Relaxed structures: Fm-3m Li2Te(111) on P-3m1 CaI2(0001)

7 cells of Li2Te(111) on 7 of CaI2(0001), with [1-32] along [5-4-10]; the film is strained by −2.5% and −2.5% in the plane and +1.2% along its normal. The learned potential PET-MAD placed the film on the substrate, for up to three pairs of terminations. DFT then relaxed up to 6 Å on each side of the interface, with the rest of the substrate held and the rest of the film rigid, and the same atoms of each slab alone.

The interface (21 Ca, 42 I, 70 Li and 35 Te atoms), relaxed in r2SCAN+rVV10:
168
Lattice="-2.2363 11.6202 0 -8.9453 -7.7468 0 0 0 50.4" pbc="T T F"
I -8.947 -2.585 6.643
I -4.475 -2.585 6.643
I -6.711 1.289 6.643
I -2.238 1.289 6.643
I -8.947 5.162 6.643
I -4.475 5.162 6.643
I -2.238 9.035 6.643
Ca -6.713 -3.878 8.41
Ca -8.949 -0.005 8.41
Ca -4.476 -0.005 8.41
Ca -6.713 3.868 8.41
Ca -2.24 3.868 8.41
Ca -4.476 7.742 8.41
Ca -2.24 11.615 8.41
I -8.946 -5.164 10.187
I -6.71 -1.291 10.187
I -2.237 -1.291 10.187
I -8.946 2.583 10.187
I -4.473 2.583 10.187
I -6.71 6.456 10.187
I -2.237 6.456 10.187
I -8.945 -2.582 13.651
I -4.473 -2.582 13.651
I -6.709 1.291 13.651
I -2.236 1.291 13.651
I -8.945 5.165 13.651
I -4.473 5.165 13.651
I -2.236 9.038 13.651
Ca -6.709 -3.873 15.43
Ca -8.945 0 15.43
Ca -4.473 0 15.43
Ca 0 0 15.43
Ca -6.709 3.873 15.43
Ca -2.236 3.873 15.43
Ca -4.473 7.747 15.43
I -8.945 -5.165 17.209
I -6.709 -1.291 17.209
I -2.236 -1.291 17.209
I -8.945 2.582 17.209
I -4.473 2.582 17.209
I -6.709 6.456 17.209
I -2.236 6.456 17.209
I -4.488 -2.584 20.535
I -2.203 1.297 20.55
I -2.229 9.024 20.547
I -8.958 -2.57 20.559
I -6.715 1.307 20.55
I -4.479 5.133 20.554
I -8.944 5.161 20.555
Ca -6.72 -3.863 22.306
Ca -8.947 0.015 22.323
Ca -4.458 0.01 22.281
Ca -11.159 3.856 22.316
Ca -6.718 3.867 22.334
Ca -2.231 3.866 22.323
Ca -4.49 7.725 22.282
I -2.228 -1.323 24.024
I -8.934 -5.168 24.094
I -6.695 -1.249 24.056
I -8.941 2.574 24.119
I -4.447 2.571 24.088
I -2.261 6.445 24.081
I -6.744 6.463 24.067
Li -8.339 -4.463 27.137
Li -2.889 6.069 27.132
Li -7.68 -0.055 27.17
Li -3.555 1.635 27.165
Li -7.045 4.41 27.202
Li -2.278 10.488 27.207
Li -4.17 -2.795 27.254
Te -10.238 0.347 27.928
Te -6.112 1.994 27.936
Te -1.949 3.664 27.912
Te -9.608 4.768 27.924
Te -6.735 -2.454 27.972
Te -2.592 -0.748 28.002
Te -5.43 6.427 27.969
Li -5.773 -4.84 28.968
Li -9.3 -2.064 28.953
Li -5.155 -0.394 28.976
Li -0.98 1.285 28.96
Li -8.654 2.37 28.955
Li -4.488 4.02 28.956
Li -3.84 8.456 28.973
Li -1.945 3.663 30.75
Li -6.737 -2.437 30.777
Li -2.584 -0.76 30.791
Li -10.243 0.341 30.758
Li -6.101 2 30.762
Li -9.61 4.766 30.757
Li -5.447 6.426 30.776
Te -5.773 -4.83 31.759
Te -9.293 -2.058 31.752
Te -5.143 -0.398 31.764
Te -0.981 1.269 31.756
Te -8.653 2.37 31.753
Te -4.497 4.024 31.754
Te -3.854 8.457 31.762
Li -8.332 -4.456 32.718
Li -4.178 -2.796 32.718
Li -7.693 -0.029 32.718
Li -3.539 1.631 32.718
Li -7.054 4.398 32.718
Li -2.901 6.058 32.718
Li -2.262 10.484 32.718
Li -5.773 -4.825 34.567
Li -9.288 -2.058 34.567
Li -5.135 -0.398 34.567
Li -0.981 1.262 34.567
Li -8.649 2.369 34.567
Li -4.495 4.029 34.567
Li -3.857 8.455 34.567
Te -8.33 -4.456 35.536
Te -4.177 -2.796 35.536
Te -7.691 -0.029 35.536
Te -3.538 1.631 35.536
Te -7.052 4.398 35.536
Te -2.899 6.058 35.536
Te -2.26 10.485 35.536
Li -6.734 -2.427 36.506
Li -2.581 -0.767 36.506
Li -10.248 0.34 36.506
Li -6.095 2 36.506
Li -1.942 3.66 36.506
Li -9.61 4.767 36.506
Li -5.456 6.427 36.506
Li -8.329 -4.456 38.355
Li -4.176 -2.796 38.355
Li -7.69 -0.029 38.355
Li -3.537 1.631 38.355
Li -7.051 4.397 38.355
Li -2.898 6.057 38.355
Li -2.259 10.484 38.355
Te -6.733 -2.427 39.324
Te -2.58 -0.767 39.324
Te -10.247 0.34 39.324
Te -6.094 2 39.324
Te -1.941 3.66 39.324
Te -9.608 4.767 39.324
Te -5.455 6.427 39.324
Li -5.776 -4.825 40.291
Li -9.29 -2.059 40.291
Li -5.137 -0.399 40.291
Li -0.984 1.262 40.291
Li -8.651 2.368 40.291
Li -4.498 4.028 40.291
Li -3.859 8.455 40.291
Li -6.734 -2.419 42.109
Li -2.58 -0.759 42.109
Li -10.248 0.347 42.109
Li -6.095 2.007 42.109
Li -1.942 3.668 42.109
Li -9.609 4.774 42.109
Li -5.456 6.434 42.109
Te -5.776 -4.819 43.108
Te -9.29 -2.052 43.108
Te -5.137 -0.392 43.108
Te -0.984 1.268 43.108
Te -8.651 2.374 43.108
Te -4.498 4.034 43.108
Te -3.859 8.461 43.108
Li -8.333 -4.449 43.84
Li -4.18 -2.789 43.84
Li -7.694 -0.022 43.84
Li -3.541 1.638 43.84
Li -7.055 4.405 43.84
Li -2.902 6.065 43.84
Li -2.263 10.491 43.84

The strained slab of Fm-3m Li2Te(111) alone (70 Li and 35 Te atoms), relaxed in r2SCAN+rVV10:
105
Lattice="-2.2363 11.6202 0 -8.9453 -7.7468 0 0 0 30.24" pbc="T T F"
Li -8.328 -4.45 6.832
Li -4.175 -2.79 6.832
Li -7.689 -0.024 6.832
Li -3.536 1.636 6.832
Li -7.051 4.403 6.832
Li -2.897 6.063 6.832
Li -2.258 10.49 6.832
Te -6.731 -2.423 7.563
Te -2.578 -0.764 7.563
Te -10.246 0.343 7.563
Te -6.092 2.003 7.563
Te -1.939 3.663 7.563
Te -9.607 4.77 7.563
Te -5.454 6.43 7.563
Li -5.773 -4.823 8.563
Li -9.287 -2.056 8.563
Li -5.134 -0.396 8.563
Li -0.981 1.264 8.563
Li -8.649 2.371 8.563
Li -4.495 4.031 8.563
Li -3.856 8.458 8.563
Li -6.734 -2.425 10.376
Li -2.581 -0.765 10.376
Li -10.249 0.342 10.376
Li -6.095 2.002 10.376
Li -1.942 3.662 10.376
Li -9.61 4.768 10.376
Li -5.457 6.428 10.376
Te -5.777 -4.825 11.351
Te -9.291 -2.058 11.351
Te -5.138 -0.398 11.351
Te -0.985 1.262 11.351
Te -8.652 2.369 11.351
Te -4.499 4.029 11.351
Te -3.86 8.456 11.351
Li -8.334 -4.456 12.287
Li -4.18 -2.796 12.287
Li -7.694 -0.029 12.287
Li -3.541 1.631 12.287
Li -7.056 4.397 12.287
Li -2.902 6.057 12.287
Li -2.263 10.484 12.287
Li -5.775 -4.825 14.136
Li -9.289 -2.059 14.136
Li -5.136 -0.399 14.136
Li -0.983 1.261 14.136
Li -8.65 2.368 14.136
Li -4.497 4.028 14.136
Li -3.858 8.455 14.136
Te -8.332 -4.456 15.105
Te -4.179 -2.796 15.105
Te -7.693 -0.029 15.105
Te -3.54 1.631 15.105
Te -7.054 4.398 15.105
Te -2.901 6.058 15.105
Te -2.262 10.484 15.105
Li -6.736 -2.427 16.075
Li -2.583 -0.767 16.075
Li -10.25 0.34 16.075
Li -6.097 2 16.075
Li -1.944 3.659 16.075
Li -9.611 4.766 16.075
Li -5.458 6.426 16.075
Li -8.331 -4.457 17.924
Li -4.178 -2.796 17.924
Li -7.692 -0.03 17.924
Li -3.539 1.63 17.924
Li -7.053 4.397 17.924
Li -2.9 6.057 17.924
Li -2.261 10.484 17.924
Te -6.735 -2.427 18.892
Te -2.581 -0.767 18.892
Te -10.249 0.34 18.892
Te -6.096 2 18.892
Te -1.942 3.66 18.892
Te -9.61 4.766 18.892
Te -5.457 6.426 18.892
Li -5.778 -4.826 19.859
Li -9.292 -2.059 19.859
Li -5.139 -0.399 19.859
Li -0.986 1.261 19.859
Li -8.653 2.368 19.859
Li -4.5 4.028 19.859
Li -3.861 8.455 19.859
Li -6.735 -2.42 21.677
Li -2.582 -0.76 21.677
Li -10.25 0.347 21.677
Li -6.096 2.007 21.677
Li -1.943 3.667 21.677
Li -9.611 4.774 21.677
Li -5.457 6.434 21.677
Te -5.777 -4.82 22.677
Te -9.292 -2.053 22.677
Te -5.138 -0.393 22.677
Te -0.985 1.267 22.677
Te -8.653 2.374 22.677
Te -4.5 4.034 22.677
Te -3.861 8.461 22.677
Li -8.335 -4.449 23.408
Li -4.181 -2.789 23.408
Li -7.696 -0.023 23.408
Li -3.542 1.638 23.408
Li -7.057 4.404 23.408
Li -2.904 6.064 23.408
Li -2.265 10.491 23.408
